Relaxed crystal structures

Pb3S2I2 (C2/m), relaxed in HSEsol:
{"group": "C2/m", "cell": {"a": 13.818, "b": 4.228, "c": 8.302, "beta": 99.44}, "sites": [["Pb", "2a", 0, 0, 0], ["Pb", "4i", 0.2358, 0, 0.7839], ["S", "4i", 0.3643, 0, 0.0699], ["I", "4i", 0.1183, 0, 0.3635]]}

SbSI (Pnma), relaxed in HSEsol:
{"group": "Pnma", "cell": {"a": 8.544, "b": 4.036, "c": 10.239}, "sites": [["Sb", "4c", 0.1153, 0.25, 0.1247], ["S", "4c", 0.8451, 0.25, 0.0422], ["I", "4c", 0.5175, 0.25, 0.8233]]}

MoSI (F-43m), relaxed in HSEsol:
{"group": "F-43m", "cell": {"a": 10.257}, "sites": [["Mo", "16e", 0.0947, 0.0947, 0.0947], ["S", "16e", 0.8724, 0.8724, 0.8724], ["I", "16e", 0.3736, 0.3736, 0.3736]]}

Hg3S2I2 (Imma), relaxed in HSEsol:
{"group": "Imma", "cell": {"a": 9.818, "b": 18.86, "c": 9.54}, "sites": [["Hg", "8g", 0.25, 0.1019, 0.25], ["Hg", "8h", 0, 0.116, 0.9621], ["Hg", "8i", 0.2742, 0.25, 0.9987], ["S", "16j", 0.2418, 0.1241, 1.0003], ["I", "8h", 0, 1.0012, 0.2553], ["I", "4e", 0, 0.25, 0.2693], ["I", "4e", 0, 0.25, 0.7425]]}

Sn3S2I2 (C2/m), relaxed in HSEsol:
{"group": "C2/m", "cell": {"a": 13.295, "b": 4.17, "c": 8.433, "beta": 100}, "sites": [["Sn", "2a", 0, 0, 0], ["Sn", "4i", 0.2356, 0, 0.7905], ["S", "4i", 0.3623, 0, 0.0609], ["I", "4i", 0.1181, 0, 0.3514]]}

PbSn2S2I2 (C2/m), relaxed in HSEsol:
{"group": "C2/m", "cell": {"a": 13.589, "b": 4.203, "c": 8.449, "beta": 99.34}, "sites": [["Pb", "2a", 0, 0, 0], ["Sn", "4i", 0.237, 0, 0.7912], ["S", "4i", 0.3583, 0, 0.0599], ["I", "4i", 0.121, 0, 0.3525]]}

Sn2SI2 (C2/m), relaxed in HSEsol:
{"group": "C2/m", "cell": {"a": 14.028, "b": 4.337, "c": 11.579, "beta": 91.22}, "sites": [["Sn", "4i", 0.1293, 0, 0.9674], ["Sn", "4i", 0.1963, 0, 0.3126], ["S", "4i", 0.2742, 0, 0.1119], ["I", "4i", 0.5597, 0, 0.1758], ["I", "4i", 0.8428, 0, 0.3735]]}

Sn5S2I6 (C2/m), relaxed in HSEsol:
{"group": "C2/m", "cell": {"a": 14.108, "b": 4.346, "c": 14.288, "beta": 97.79}, "sites": [["Sn", "4i", 0.1283, 0, 0.9698], ["Sn", "4i", 0.2199, 0, 0.2579], ["Sn", "2c", 0, 0, 0.5], ["S", "4i", 0.2821, 0, 0.0923], ["I", "4i", 0.58, 0, 0.1428], ["I", "4i", 0.8813, 0, 0.2938], ["I", "4i", 0.6338, 0, 0.433]]}

NbS2I2 (P-1), relaxed in HSEsol:
{"group": "P-1", "cell": {"a": 6.783, "b": 6.776, "c": 8.05, "alpha": 67.16, "beta": 69.32, "gamma": 62.82}, "sites": [["Nb", "2i", 0.1214, 0.1218, 0.0002], ["S", "2i", 0.226, 0.7028, 0.1176], ["S", "2i", 0.9529, 0.8788, 0.2779], ["I", "2i", 0.4235, 0.0408, 0.226], ["I", "2i", 0.8222, 0.4402, 0.2264]]}
